Relaxed structures from a DFT study of the Σ3 (11-1)/(-1-15)[1-10] asymmetric tilt grain boundary in CsCl-type IrAl

They can include metastable forms and reference structures, such as a clean host or a free molecule. Learned potentials proposed many of the starting structures, and made any amorphous part.

One form of the boundary (100 Al and 100 Ir atoms), relaxed in r2SCAN:
200
Lattice="8.4672 0 0 2.1168 10.9992 0.0017 -4.1273 -2.2226 29.4602" pbc="T T T"
Ir 6.352 0.004 0.008
Ir 4.231 3.661 0
Ir 8.465 3.662 0.011
Ir 6.353 7.342 0
Al 4.229 1.22 0.871
Al 8.468 1.219 0.88
Al 2.112 4.884 0.871
Al 6.353 4.888 0.861
Al 4.231 8.558 0.855
Al 8.47 8.557 0.853
Ir 2.11 2.438 1.726
Ir 6.349 2.441 1.721
Ir 4.229 6.109 1.7
Ir 8.473 6.117 1.706
Ir 2.108 9.775 1.72
Ir 6.356 9.778 1.719
Al 2.11 0 2.589
Al 6.348 0.01 2.646
Al 4.225 3.661 2.576
Al 8.47 3.658 2.621
Al 2.116 7.322 2.591
Al 6.35 7.336 2.588
Ir 4.217 1.226 3.436
Ir 2.112 4.879 3.424
Ir 6.348 4.902 3.398
Ir 4.23 8.541 3.41
Ir 8.467 8.552 3.44
Ir 0.003 1.22 3.456
Al 6.336 2.449 4.321
Al 4.229 6.099 4.294
Al 8.469 6.086 4.309
Al 2.101 9.777 4.363
Al 6.367 9.792 4.352
Al 2.093 2.43 4.47
Ir 2.116 -0.044 5.098
Ir 4.186 3.679 5.096
Ir 6.352 0.037 5.187
Ir 8.441 3.666 5.164
Ir 2.116 7.296 5.151
Ir 6.349 7.326 5.152
Al 6.352 4.874 6.044
Al 4.223 8.521 5.996
Al 8.478 8.533 6.018
Al 4.208 1.257 6.077
Al 2.058 4.727 6.137
Al 0.017 1.283 6.15
Ir 4.227 6.071 6.797
Ir 8.471 6.06 6.813
Ir 6.245 2.524 6.852
Ir 2.144 9.819 6.93
Ir 6.3 9.824 6.926
Ir 2.195 0.9 7.643
Al 4.131 3.563 7.637
Al 2.125 7.408 7.769
Al 6.376 7.414 7.778
Ir 0.166 3.019 8.072
Al 8.488 9.661 8.38
Al 4.258 9.536 8.459
Ir 6.366 5.006 8.623
Ir 2.256 5.024 8.687
Al 4.379 0.658 8.847
Al -0.028 0.592 8.873
Ir 4.278 7.058 9.333
Ir 8.511 7.082 9.319
Al 6.418 2.55 9.401
Al 2.222 2.586 9.476
Ir 2.151 9.104 9.835
Ir 6.401 9.104 9.836
Al 0.06 4.622 10.015
Al 4.308 4.596 10.121
Ir 2.17 0.158 10.444
Ir 6.394 0.153 10.403
Al 2.158 6.649 10.687
Al 6.403 6.635 10.668
Ir 0.053 2.182 10.976
Ir 4.298 2.163 10.99
Al 4.282 8.702 11.255
Al 8.51 8.701 11.26
Ir 6.412 4.187 11.547
Ir 2.17 4.196 11.568
Al 0.053 -0.265 11.818
Al 4.282 -0.273 11.831
Ir 0.05 6.235 12.154
Ir 4.287 6.243 12.167
Al 2.176 1.761 12.412
Al 6.406 1.757 12.41
Ir 2.166 8.283 12.707
Ir 6.401 8.273 12.72
Al 0.054 3.791 12.977
Al 4.292 3.782 12.985
Ir 2.169 -0.693 13.298
Ir 6.403 -0.691 13.3
Al 2.168 5.823 13.569
Al 6.403 5.813 13.565
Ir 0.053 1.343 13.866
Ir 4.29 1.335 13.891
Al 0.052 7.857 14.148
Al 4.283 7.859 14.154
Ir 2.169 3.378 14.438
Ir 6.407 3.376 14.438
Al 0.052 -1.107 14.727
Al 4.287 -1.111 14.732
Ir 0.05 5.405 15.023
Ir 4.287 5.403 15.022
Al 2.173 0.922 15.307
Al 6.404 0.925 15.313
Ir 2.167 7.446 15.569
Ir 6.404 7.438 15.595
Al 0.053 2.968 15.895
Al 4.288 2.959 15.892
Ir 0.054 9.472 16.161
Ir 4.288 9.474 16.162
Al 2.164 4.999 16.475
Al 6.403 4.991 16.483
Ir 0.055 0.508 16.74
Ir 4.291 0.498 16.754
Al 4.281 7.02 17.048
Al 0.051 7.024 17.051
Ir 2.17 2.539 17.294
Ir 6.407 2.546 17.307
Al 6.404 9.046 17.643
Al 2.174 9.054 17.629
Ir 0.045 4.594 17.913
Ir 4.287 4.585 17.893
Al -2.054 0.08 18.201
Al 2.174 0.08 18.205
Ir 2.159 6.618 18.47
Ir 6.404 6.599 18.485
Al 0.054 2.146 18.793
Al 4.299 2.132 18.774
Ir 4.287 8.623 19.017
Ir 0.063 8.628 19.058
Al 2.149 4.185 19.34
Al 6.397 4.159 19.446
Ir 0.056 -0.323 19.625
Ir 4.306 -0.323 19.626
Al 4.234 6.195 19.984
Ir -2.055 1.699 20.141
Ir 2.179 1.724 20.128
Al 0.039 6.231 20.059
Al 2.078 8.123 20.614
Al 6.485 8.189 20.587
Ir 0.09 3.775 20.838
Ir 4.2 3.757 20.774
Al 2.199 -0.755 21.001
Al -2.031 -0.88 21.081
Ir 6.291 5.762 21.389
Al 0.081 1.367 21.682
Al 4.331 1.373 21.691
Al 2.326 5.218 21.823
Ir 4.261 7.881 21.817
Ir 0.157 -1.043 22.534
Ir 4.312 -1.038 22.531
Ir -2.014 2.721 22.647
Ir 0.211 6.257 22.609
Ir 2.23 2.711 22.663
Al 4.398 4.054 23.323
Al 6.439 7.498 23.31
Al -2.021 0.248 23.442
Al 0.104 3.908 23.416
Al 2.249 7.524 23.384
Al 2.233 0.26 23.464
Ir 0.108 1.455 24.308
Ir 4.34 1.485 24.309
Ir -1.985 5.116 24.297
Ir 0.105 8.744 24.273
Ir 2.27 5.103 24.364
Ir 4.34 8.825 24.363
Al 4.363 6.352 24.99
Al 0.09 -1.011 25.108
Al 4.356 -0.996 25.098
Al 0.12 6.332 25.139
Al -2.013 2.695 25.152
Al 2.227 2.682 25.167
Ir -2.01 0.229 26.02
Ir 4.344 3.902 26.037
Ir 2.24 7.555 26.025
Ir 6.454 7.561 26.004
Ir 2.227 0.24 26.051
Ir 0.109 3.879 26.062
Al -2.013 5.123 26.839
Al 0.109 8.771 26.815
Al 0.106 1.445 26.873
Al 4.341 1.459 26.87
Al 2.232 5.12 26.884
Al 4.346 8.781 26.872
Ir 0.101 -0.997 27.742
Ir 4.349 -0.994 27.74
Ir 0.107 6.34 27.739
Ir 4.347 6.343 27.734
Ir -2.016 2.665 27.754
Ir 2.228 2.672 27.76
Al -2.013 0.224 28.608
Al 2.225 0.223 28.605
Al 0.104 3.893 28.6
Al 4.345 3.897 28.589
Al -2.011 7.562 28.58
Al 2.228 7.561 28.589
Ir -2.008 5.119 29.45
Ir -2.012 -2.222 29.451

One form of the boundary (102 Al and 102 Ir atoms), relaxed in r2SCAN:
204
Lattice="8.4672 0 0 -2.1168 10.9992 0.0001 0.0875 3.4877 30.0458" pbc="T T T"
Ir 3.175 1.84 0
Ir 7.41 1.839 0.013
Ir 1.059 5.5 0.002
Ir 5.291 5.5 -0.002
Ir 3.176 9.159 0
Al 1.057 3.063 0.878
Al 5.295 3.063 0.87
Al -1.056 6.715 0.868
Al 3.171 6.721 0.89
Al 1.059 10.381 0.855
Al 5.29 10.384 0.851
Ir 1.066 0.607 1.702
Ir 5.283 0.609 1.706
Ir 3.172 4.277 1.713
Ir 7.413 4.287 1.742
Ir 1.048 7.943 1.711
Ir 5.3 7.937 1.705
Al 3.177 1.829 2.585
Al 7.41 1.835 2.586
Al 1.057 5.507 2.642
Al 5.292 5.505 2.612
Al -1.061 9.154 2.59
Al 3.172 9.157 2.594
Ir 5.299 3.046 3.439
Ir 3.159 6.742 3.419
Ir 1.05 10.367 3.407
Ir 5.294 10.383 3.381
Ir 1.058 3.055 3.452
Ir -1.046 6.733 3.452
Al 1.057 0.591 4.324
Al 5.301 0.582 4.328
Al 3.169 4.269 4.3
Al 5.259 7.935 4.315
Al 7.423 4.297 4.447
Al 1.071 7.938 4.402
Ir 3.184 1.794 5.088
Ir 7.418 1.809 5.091
Ir 5.255 5.509 5.134
Ir 1.093 5.581 5.239
Ir -1.053 9.145 5.156
Ir 3.142 9.174 5.162
Al 1.056 10.306 5.993
Al 5.294 10.328 5.966
Al 1.074 3.156 6.083
Al 5.323 3.164 6.081
Al 7.322 6.524 6.147
Al 3.276 5.469 6.676
Ir 5.252 7.875 6.789
Ir -1.028 11.69 6.912
Ir 3.193 11.717 6.916
Al 1.233 7.322 7.177
Ir 7.451 2.748 7.607
Ir 3.207 2.785 7.588
Al -1.099 9.217 7.72
Al 3.253 9.266 7.733
Ir 1.113 4.818 8.087
Ir 5.352 4.828 8.087
Al 1.091 11.366 8.417
Al 5.324 11.364 8.429
Ir -1.028 6.863 8.651
Ir 3.278 6.901 8.706
Al 1.098 2.377 8.947
Al 5.329 2.407 8.939
Ir 1.103 8.909 9.209
Ir 5.324 8.889 9.342
Al 3.229 4.447 9.484
Al 7.462 4.442 9.466
Ir -1.013 10.914 9.833
Ir 3.205 10.927 9.839
Al 5.365 6.437 10.077
Al 1.099 6.462 10.054
Ir 3.217 1.985 10.44
Ir 7.449 1.98 10.449
Al -1.002 8.464 10.66
Al 3.198 8.488 10.698
Ir 1.102 4.014 10.991
Ir 5.34 4.012 11
Al 1.097 10.51 11.25
Al 5.334 10.519 11.263
Ir 3.218 6.035 11.575
Ir 7.46 6.032 11.579
Al 1.102 1.554 11.832
Al 5.333 1.556 11.837
Ir 1.098 8.066 12.153
Ir 5.338 8.07 12.166
Al 3.219 3.6 12.418
Al 7.456 3.598 12.42
Ir -1.013 10.107 12.714
Ir 3.214 10.111 12.722
Al 1.106 5.626 12.996
Al 5.337 5.631 12.994
Ir 1.101 12.139 13.298
Ir 5.335 12.138 13.302
Al -1.016 7.654 13.574
Al 3.22 7.654 13.574
Ir 1.103 3.176 13.871
Ir 5.336 3.177 13.873
Al 1.1 9.689 14.152
Al 5.336 9.69 14.152
Ir 3.221 5.206 14.455
Ir 7.453 5.206 14.457
Al -1.015 11.726 14.73
Al 3.218 11.73 14.735
Ir 1.102 7.244 15.023
Ir 5.336 7.243 15.023
Al 3.22 2.757 15.311
Al 7.453 2.762 15.315
Ir -1.015 9.282 15.588
Ir 3.217 9.282 15.591
Al 1.102 4.797 15.894
Al 5.338 4.799 15.894
Ir 1.101 11.31 16.173
Ir 5.335 11.311 16.174
Al 3.218 6.833 16.471
Al 7.454 6.833 16.471
Ir 1.103 2.349 16.744
Ir 5.337 2.348 16.747
Al 5.332 8.862 17.05
Al 1.101 8.857 17.052
Ir 3.224 4.376 17.323
Ir 7.451 4.381 17.332
Al -1.018 10.889 17.625
Al 3.219 10.887 17.627
Ir 1.1 6.418 17.88
Ir 5.339 6.422 17.893
Al 1.105 12.931 18.209
Al 5.336 12.933 18.214
Ir -1.022 8.455 18.467
Ir 3.22 8.452 18.471
Al 1.104 3.968 18.783
Al 5.341 3.978 18.795
Ir 1.097 10.476 19.046
Ir 5.335 10.473 19.055
Al 3.24 5.999 19.348
Al 7.439 6.023 19.386
Ir -1.011 12.507 19.597
Ir 3.22 12.503 19.605
Al 5.339 8.026 19.992
Al 1.073 8.05 19.969
Ir 3.232 3.56 20.207
Ir 7.451 3.573 20.213
Al -1.024 10.045 20.58
Al 3.209 10.04 20.562
Ir 1.113 5.599 20.703
Ir 5.335 5.578 20.836
Al 1.109 12.08 21.106
Al 5.339 12.111 21.099
Ir 3.16 7.586 21.339
Ir 7.466 7.624 21.394
Al 1.114 3.123 21.617
Al 5.347 3.122 21.629
Ir 1.086 9.66 21.959
Ir 5.325 9.669 21.958
Al 3.185 5.221 22.313
Al 7.536 5.271 22.326
Ir -1.014 11.739 22.439
Ir 3.231 11.702 22.458
Al 5.205 7.166 22.869
Ir 3.245 2.77 23.129
Ir 7.466 2.797 23.134
Ir 1.186 6.613 23.257
Al 3.162 9.018 23.37
Al -0.885 7.963 23.898
Al 1.115 11.323 23.965
Al 5.364 11.331 23.962
Al 1.144 4.159 24.08
Al 5.382 4.181 24.053
Ir 5.345 8.906 24.807
Ir 3.296 5.313 24.883
Ir 7.491 5.343 24.89
Ir 1.183 8.979 24.912
Ir -0.98 12.678 24.955
Ir 3.254 12.694 24.957
Al 5.367 6.55 25.643
Al -0.985 10.19 25.599
Al 1.179 6.552 25.731
Al 3.269 10.219 25.746
Al 1.137 13.906 25.718
Al 5.381 13.897 25.722
Ir 5.388 4.121 26.638
Ir 3.278 7.745 26.627
Ir 7.484 7.754 26.594
Ir 1.139 11.441 26.607
Ir 5.38 11.432 26.594
Ir 1.144 4.105 26.665
Al 1.146 8.982 27.433
Al 5.381 8.98 27.403
Al 3.266 5.33 27.452
Al 7.499 5.333 27.456
Al -0.972 12.652 27.46
Al 3.261 12.658 27.46
Ir 1.138 6.55 28.341
Ir 5.39 6.545 28.334
Ir -0.975 10.201 28.303
Ir 3.265 10.21 28.333
Ir 1.155 13.879 28.34
Ir 5.372 13.88 28.343
Al 1.148 4.104 29.195
Al 5.379 4.107 29.19
Al 3.267 7.767 29.156
Al 7.494 7.772 29.178
Al 1.143 11.424 29.175
Al 5.381 11.425 29.168
Ir -0.972 12.648 30.033

One form of the boundary (102 Al and 102 Ir atoms), relaxed in r2SCAN:
204
Lattice="8.4672 0 -0.0004 -2.1168 10.9992 0.0001 0.0008 3.5157 30.0177" pbc="T T T"
Ir 3.173 1.841 0.005
Ir 7.41 1.84 0.01
Ir 1.058 5.5 0.005
Al 5.291 10.385 0.848
Al 1.06 3.063 0.884
Al 5.29 3.064 0.873
Al -1.054 6.717 0.869
Al 3.171 6.717 0.869
Al 1.06 10.379 0.857
Ir 1.068 0.608 1.706
Ir 5.282 0.609 1.704
Ir 3.17 4.284 1.735
Ir 7.414 4.285 1.734
Ir 1.057 7.94 1.712
Ir 5.294 7.935 1.7
Al 3.176 1.835 2.589
Al 7.408 1.838 2.584
Al 1.058 5.504 2.643
Al 5.292 5.503 2.594
Al -1.057 9.155 2.591
Al 3.175 9.156 2.59
Ir 5.291 3.051 3.436
Ir -1.042 6.736 3.438
Ir 3.159 6.736 3.437
Ir 1.059 10.366 3.411
Ir 5.292 10.381 3.377
Ir 1.059 3.061 3.457
Al 1.055 0.589 4.325
Al 5.296 0.594 4.322
Al 5.292 7.942 4.297
Al 3.158 4.269 4.421
Al 7.427 4.272 4.418
Al 1.059 7.95 4.409
Ir 3.174 1.8 5.089
Ir 7.41 1.804 5.083
Ir 5.292 5.496 5.094
Ir 1.059 5.604 5.237
Ir -1.043 9.148 5.163
Ir 3.161 9.151 5.162
Al 1.059 10.314 5.993
Al 5.292 10.342 5.963
Al 1.057 3.173 6.095
Al 5.293 3.171 6.092
Al 3.293 6.427 6.18
Al 7.29 6.421 6.183
Ir 5.293 7.887 6.788
Ir -1.062 11.695 6.903
Ir 3.18 11.703 6.902
Al 1.058 7.305 7.269
Ir 3.168 2.749 7.591
Ir 7.417 2.742 7.591
Al -1.095 9.266 7.737
Al 3.212 9.268 7.737
Ir 1.057 4.816 8.076
Ir 5.294 4.84 8.054
Al 1.06 11.384 8.413
Al 5.291 11.372 8.426
Ir -1.098 6.897 8.658
Ir 3.215 6.898 8.656
Al 1.059 2.39 8.942
Al 5.291 2.425 8.923
Ir 1.058 8.93 9.223
Ir 5.292 8.903 9.331
Al 3.181 4.461 9.42
Al 7.403 4.458 9.42
Ir -1.052 10.932 9.835
Ir 3.169 10.938 9.832
Al 1.059 6.463 10.043
Al 5.292 6.439 10.056
Ir 3.178 1.999 10.436
Ir 7.406 1.995 10.436
Al -1.045 8.484 10.67
Al 3.162 8.487 10.668
Ir 1.058 4.028 10.977
Ir 5.293 4.025 10.982
Al 1.059 10.531 11.251
Al 5.291 10.535 11.255
Ir 3.173 6.047 11.554
Ir 7.411 6.046 11.555
Al 1.059 1.574 11.824
Al 5.291 1.571 11.824
Ir 1.059 8.079 12.141
Ir 5.292 8.083 12.152
Al 3.173 3.615 12.4
Al 7.411 3.615 12.4
Ir -1.056 10.122 12.71
Ir 3.173 10.122 12.709
Al 1.058 5.639 12.978
Al 5.292 5.644 12.976
Ir 1.058 12.154 13.29
Ir 5.292 12.153 13.289
Al -1.06 7.666 13.559
Al 3.176 7.666 13.559
Ir 1.058 3.191 13.858
Ir 5.292 3.192 13.857
Al 1.058 9.702 14.141
Al 5.292 9.703 14.14
Ir 3.176 5.221 14.438
Ir 7.408 5.221 14.438
Al -1.058 11.74 14.721
Al 3.175 11.741 14.72
Ir 1.058 7.258 15.01
Ir 5.292 7.257 15.008
Al 3.175 2.773 15.297
Al 7.408 2.774 15.297
Ir -1.058 9.294 15.58
Ir 3.174 9.294 15.579
Al 1.058 4.812 15.877
Al 5.292 4.813 15.876
Ir 1.058 11.323 16.161
Ir 5.292 11.324 16.159
Al 3.174 6.849 16.459
Al 7.41 6.849 16.459
Ir 1.058 2.362 16.728
Ir 5.292 2.361 16.727
Al 1.058 8.871 17.042
Al 5.292 8.876 17.039
Ir 3.177 4.393 17.308
Ir 7.406 4.393 17.308
Al -1.061 10.9 17.617
Al 3.177 10.9 17.617
Ir 1.058 6.432 17.866
Ir 5.291 6.436 17.877
Al 1.059 12.944 18.193
Al 5.291 12.941 18.194
Ir -1.061 8.469 18.463
Ir 3.177 8.468 18.463
Al 1.059 3.98 18.763
Al 5.291 3.984 18.767
Ir 1.057 10.49 19.036
Ir 5.292 10.487 19.04
Al 7.395 6.031 19.348
Al 3.188 6.027 19.35
Ir -1.056 12.52 19.582
Ir 3.172 12.516 19.582
Al 1.058 8.075 19.962
Al 5.291 8.052 19.975
Ir 3.181 3.577 20.186
Ir 7.402 3.583 20.182
Al -1.053 10.057 20.598
Al 3.169 10.054 20.597
Ir 1.058 5.611 20.687
Ir 5.291 5.584 20.795
Al 1.059 12.09 21.095
Al 5.29 12.125 21.076
Ir 3.134 7.617 21.361
Ir 7.448 7.618 21.36
Al 1.059 3.143 21.592
Al 5.29 3.131 21.605
Ir 5.293 9.699 21.942
Ir 1.056 9.675 21.964
Al 3.138 5.247 22.281
Al 7.445 5.249 22.281
Ir -1.067 11.773 22.427
Ir 3.182 11.766 22.427
Al 5.292 7.21 22.749
Ir 3.17 2.812 23.116
Ir 7.412 2.82 23.115
Ir 1.057 6.628 23.23
Al -0.94 8.094 23.834
Al 3.057 8.087 23.838
Al 1.057 11.344 23.925
Al 5.293 11.342 23.923
Al 5.291 4.201 24.025
Al 1.058 4.173 24.054
Ir 5.291 8.911 24.781
Ir 3.188 5.364 24.856
Ir 7.393 5.367 24.855
Ir 1.058 9.018 24.924
Ir -1.06 12.711 24.935
Ir 3.176 12.715 24.928
Al 5.291 6.565 25.609
Al -1.077 10.243 25.6
Al 3.192 10.246 25.597
Al 1.058 6.572 25.721
Al 1.054 13.921 25.696
Al 5.295 13.926 25.693
Ir 1.058 4.134 26.641
Ir 5.291 4.149 26.607
Ir 3.19 7.778 26.58
Ir 7.392 7.779 26.58
Ir 1.059 11.463 26.581
Ir 5.291 11.454 26.561
Al 3.175 5.359 27.428
Al 7.407 5.36 27.427
Al 1.058 9.012 27.424
Al 5.292 9.01 27.375
Al -1.058 12.677 27.434
Al 3.174 12.68 27.429
Ir 1.056 6.58 28.318
Ir 5.293 6.574 28.306
Ir -1.064 10.23 28.283
Ir 3.18 10.23 28.282
Ir 1.067 13.906 28.314
Ir 5.282 13.907 28.311
Al 3.179 7.797 29.149
Al 7.404 7.798 29.148
Al 1.06 11.451 29.145
Al 5.29 11.451 29.133
Al 1.059 4.13 29.17
Al 5.29 4.135 29.161
Ir 5.292 9.015 30.012
Ir -1.06 12.675 30.007
Ir 3.177 12.674 30.013

One form of the boundary (51 Al and 51 Ir atoms), relaxed in r2SCAN:
102
Lattice="4.2336 0 0 -2.1168 10.9992 -0.0002 0 2.3249 30.3552" pbc="T T T"
Ir 0 0 0
Ir 2.117 3.659 0.008
Al 2.117 8.561 0.845
Al 2.117 1.223 0.882
Al 0 4.884 0.875
Ir 0 2.443 1.73
Ir 2.117 6.107 1.688
Ir 0 9.784 1.717
Al 2.117 3.667 2.604
Al 0 7.33 2.579
Al 2.117 11.011 2.626
Ir 2.117 1.243 3.446
Ir 0 4.898 3.41
Ir 2.117 8.536 3.402
Al 2.117 6.111 4.295
Al 0 9.799 4.33
Al 0 2.452 4.44
Ir 2.117 3.713 5.133
Ir 0 7.328 5.128
Ir 2.117 11.039 5.121
Al 2.117 8.544 5.994
Al 2.117 1.379 6.123
Al 0 4.653 6.222
Ir 2.117 6.059 6.771
Ir 0 9.944 6.863
Al 0 7.564 7.693
Ir 2.117 3.248 7.927
Al 2.117 9.903 8.262
Al 2.117 0.818 8.717
Ir 0 5.296 8.652
Al 0 2.714 9.128
Ir 2.117 7.299 9.223
Ir 0 9.331 9.722
Al 2.117 4.827 9.939
Ir 2.117 11.388 10.272
Al 0 6.901 10.596
Ir 2.117 2.41 10.825
Al 2.117 8.946 11.132
Ir 0 4.43 11.44
Al 0 10.967 11.686
Ir 2.117 6.485 12.054
Al 0 2.004 12.248
Ir 0 8.526 12.605
Al 2.117 4.021 12.834
Ir 2.117 10.551 13.181
Al 0 6.049 13.438
Ir 2.117 1.578 13.727
Al 2.117 8.102 14.032
Ir 0 3.604 14.302
Al 0 10.137 14.611
Ir 2.117 5.638 14.896
Al 0 1.162 15.178
Ir 0 7.686 15.459
Al 2.117 3.187 15.744
Ir 2.117 9.719 16.053
Al 0 5.221 16.323
Ir 0 11.746 16.628
Al 2.117 7.274 16.917
Ir 0 2.773 17.174
Al 0 9.302 17.522
Ir 2.117 4.798 17.75
Al 2.117 11.32 18.108
Ir 0 6.838 18.301
Al 2.117 2.357 18.669
Ir 2.117 8.894 18.916
Al 0 4.378 19.223
Ir 0 10.914 19.531
Al 2.117 6.423 19.76
Ir 0 1.935 20.084
Al 0 8.496 20.416
Ir 2.117 3.993 20.633
Ir 0 6.025 21.132
Al 2.117 10.61 21.228
Al 0 12.506 21.639
Ir 2.117 8.028 21.704
Al 0 3.421 22.093
Ir 0 10.075 22.428
Al 2.117 5.76 22.663
Ir 2.117 3.38 23.492
Ir 0 7.265 23.584
Al 2.117 8.671 24.133
Al 0 11.945 24.232
Al 0 4.779 24.361
Ir 0 2.285 25.234
Ir 2.117 5.996 25.228
Ir 0 9.61 25.222
Al 2.117 10.872 25.915
Al 2.117 3.525 26.026
Al 0 7.213 26.06
Ir 2.117 8.426 26.945
Ir 0 12.081 26.909
Ir 0 4.788 26.954
Al 0 2.312 27.729
Al 2.117 5.994 27.777
Al 0 9.657 27.752
Ir 2.117 3.54 28.638
Ir 2.117 10.881 28.625
Ir 0 7.216 28.667
Al 0 4.762 29.51
Al 2.117 8.44 29.48
Al 0 12.101 29.473
Ir 0 9.665 30.347

One form of the boundary (51 Al and 51 Ir atoms), relaxed in r2SCAN:
102
Lattice="4.2336 0 0 -2.1168 10.9992 0.0035 0 -2.6743 29.7471" pbc="T T T"
Ir 1.058 5.5 0
Ir -1.058 9.164 0.011
Al 1.058 3.054 0.859
Al -1.058 6.72 0.878
Al 1.058 10.39 0.858
Ir 1.058 0.598 1.722
Ir 3.175 4.28 1.713
Ir 1.058 7.951 1.723
Al 3.175 1.84 2.575
Al 1.058 5.498 2.595
Al -1.058 9.16 2.649
Ir 1.058 3.051 3.418
Ir 1.058 10.392 3.442
Ir -1.058 6.722 3.46
Al 1.058 0.606 4.322
Al 3.175 4.298 4.344
Al 1.058 7.931 4.288
Ir 3.175 1.884 5.135
Ir 1.058 5.483 5.133
Ir -1.058 9.126 5.276
Al 3.175 -0.387 5.988
Al 1.058 3.034 6.02
Al -1.058 6.659 6.144
Ir 1.058 0.608 6.857
Al 1.058 8.381 6.93
Ir 3.175 4.225 6.989
Ir 1.058 6.155 7.8
Al 3.175 1.803 7.867
Ir -1.058 8.22 8.252
Ir 3.175 -0.678 8.648
Al 1.058 3.755 8.574
Al -1.058 5.799 9.115
Ir 1.058 1.347 9.457
Al 1.058 7.871 9.69
Ir 3.175 3.361 9.989
Al -1.058 9.908 10.145
Ir 1.058 5.397 10.604
Al 3.175 0.894 10.799
Ir -1.058 7.453 11.134
Al 1.058 2.945 11.422
Ir 1.058 9.478 11.689
Al -1.058 4.992 11.997
Ir 1.058 0.498 12.288
Al 1.058 7.035 12.569
Ir 3.175 2.537 12.866
Al -1.058 9.07 13.127
Ir 1.058 4.577 13.448
Al 3.175 0.093 13.713
Ir -1.058 6.622 14.008
Al 1.058 2.123 14.293
Ir 1.058 8.653 14.586
Al -1.058 4.167 14.874
Ir 1.058 -0.319 15.162
Al 1.058 6.211 15.455
Ir 3.175 1.712 15.74
Al -1.058 8.241 16.035
Ir 1.058 3.757 16.3
Al 3.175 -0.735 16.621
Ir -1.058 5.797 16.882
Al 1.058 1.3 17.179
Ir 1.058 7.837 17.46
Al 3.175 3.342 17.751
Ir 1.058 -1.143 18.059
Al 1.058 5.39 18.326
Ir 3.175 0.882 18.614
Al -1.058 7.441 18.949
Ir 1.058 2.938 19.144
Al 3.175 -1.573 19.603
Ir -1.058 4.973 19.759
Al 1.058 0.463 20.058
Ir 1.058 6.987 20.291
Al 3.175 2.535 20.633
Ir -1.058 9.012 21.1
Al 1.058 4.579 21.174
Ir 3.175 0.114 21.496
Ir 1.058 2.179 21.948
Al -1.058 6.531 21.881
Al 1.058 -0.047 22.818
Ir -1.058 4.11 22.759
Ir 1.058 7.726 22.891
Al 3.175 1.676 23.604
Al 1.058 5.301 23.728
Al -1.058 8.721 23.76
Ir 3.175 -0.791 24.472
Ir 1.058 2.852 24.615
Ir -1.058 6.451 24.613
Al -1.058 4.037 25.404
Al 1.058 7.728 25.426
Al 1.058 0.404 25.46
Ir 1.058 -2.058 26.306
Ir 3.175 1.613 26.288
Ir 1.058 5.283 26.33
Al 3.175 -0.826 27.099
Al 1.058 2.837 27.153
Al -1.058 6.495 27.173
Ir 1.058 0.384 28.025
Ir -1.058 4.055 28.035
Ir 1.058 7.736 28.026
Al 1.058 -2.056 28.89
Al 3.175 1.614 28.87
Al 1.058 5.281 28.889
Ir 3.175 -0.829 29.737

One form of the boundary (46 Al and 46 Ir atoms), relaxed in r2SCAN:
92
Lattice="4.2336 0 0 -2.1168 10.9992 0.0016 2.1168 1.0428 27.1008" pbc="T T T"
Al 2.117 0 0
Al 2.117 7.327 0.035
Ir 0 1.231 0.811
Ir 2.117 4.899 0.847
Ir 0 8.536 0.911
Al 2.117 2.441 1.666
Al 0 6.107 1.763
Al 2.117 9.772 1.766
Ir 0 3.666 2.519
Ir 2.117 7.325 2.631
Ir 0 10.999 2.551
Al 4.234 1.224 3.384
Al 2.117 4.864 3.453
Al 0 8.563 3.608
Ir 2.117 2.452 4.182
Ir 0 6.031 4.345
Ir 2.117 9.843 4.302
Al 0 3.611 5.161
Al 2.117 7.346 5.183
Al 0 10.773 5.543
Ir 4.234 1.237 5.848
Ir 2.117 4.777 6.032
Ir 0 8.145 6.32
Al 2.117 2.331 6.74
Al 0 5.795 7.114
Ir 2.117 9.924 7.091
Al 2.117 7.609 7.837
Ir 4.234 3.334 7.887
Al 0 9.783 8.387
Al 4.234 0.809 8.701
Ir 2.117 5.271 8.727
Ir 0 7.281 9.281
Al 2.117 2.775 9.429
Ir 2.117 9.291 9.88
Al 0 4.811 10.054
Ir 0 11.363 10.353
Al 2.117 6.867 10.693
Ir 4.234 2.364 10.881
Al 0 8.918 11.267
Ir 2.117 4.398 11.529
Al 2.117 10.932 11.795
Ir 0 6.443 12.129
Al 2.117 1.95 12.355
Ir 2.117 8.481 12.725
Al 4.234 3.974 12.935
Ir 0 10.509 13.299
Al 2.117 6.023 13.55
Ir 4.234 1.537 13.801
Al 0 8.072 14.166
Ir 2.117 3.565 14.376
Al 2.117 10.096 14.745
Ir 4.234 5.603 14.971
Al 2.117 1.114 15.305
Ir 2.117 7.648 15.572
Al 4.234 3.128 15.834
Ir 0 9.682 16.22
Al 2.117 5.179 16.408
Ir 4.234 0.683 16.747
Al 4.234 7.235 17.046
Ir 2.117 2.755 17.22
Al 2.117 9.271 17.672
Ir 4.234 4.765 17.82
Ir 2.117 6.775 18.374
Al 0 11.236 18.399
Al 4.234 2.263 18.714
Ir 0 8.712 19.214
Al 2.117 4.437 19.263
Ir 2.117 2.122 20.01
Al 4.234 6.251 19.986
Al 2.117 9.715 20.36
Ir 4.234 3.901 20.781
Ir 2.117 7.269 21.068
Ir 0 10.809 21.253
Al 4.234 1.273 21.558
Al 2.117 4.7 21.918
Al 4.234 8.435 21.939
Ir 2.117 2.203 22.799
Ir 4.234 6.015 22.756
Ir 2.117 9.594 22.918
Al 4.234 3.483 23.493
Al 2.117 7.182 23.647
Al 0 10.822 23.716
Ir 4.234 1.047 24.55
Ir 2.117 4.721 24.47
Ir 4.234 8.38 24.581
Al 2.117 2.274 25.335
Al 4.234 5.939 25.338
Al 2.117 9.605 25.434
Ir 4.234 3.51 26.19
Ir 2.117 7.147 26.254
Ir 4.234 10.815 26.29
Al 2.117 4.719 27.065
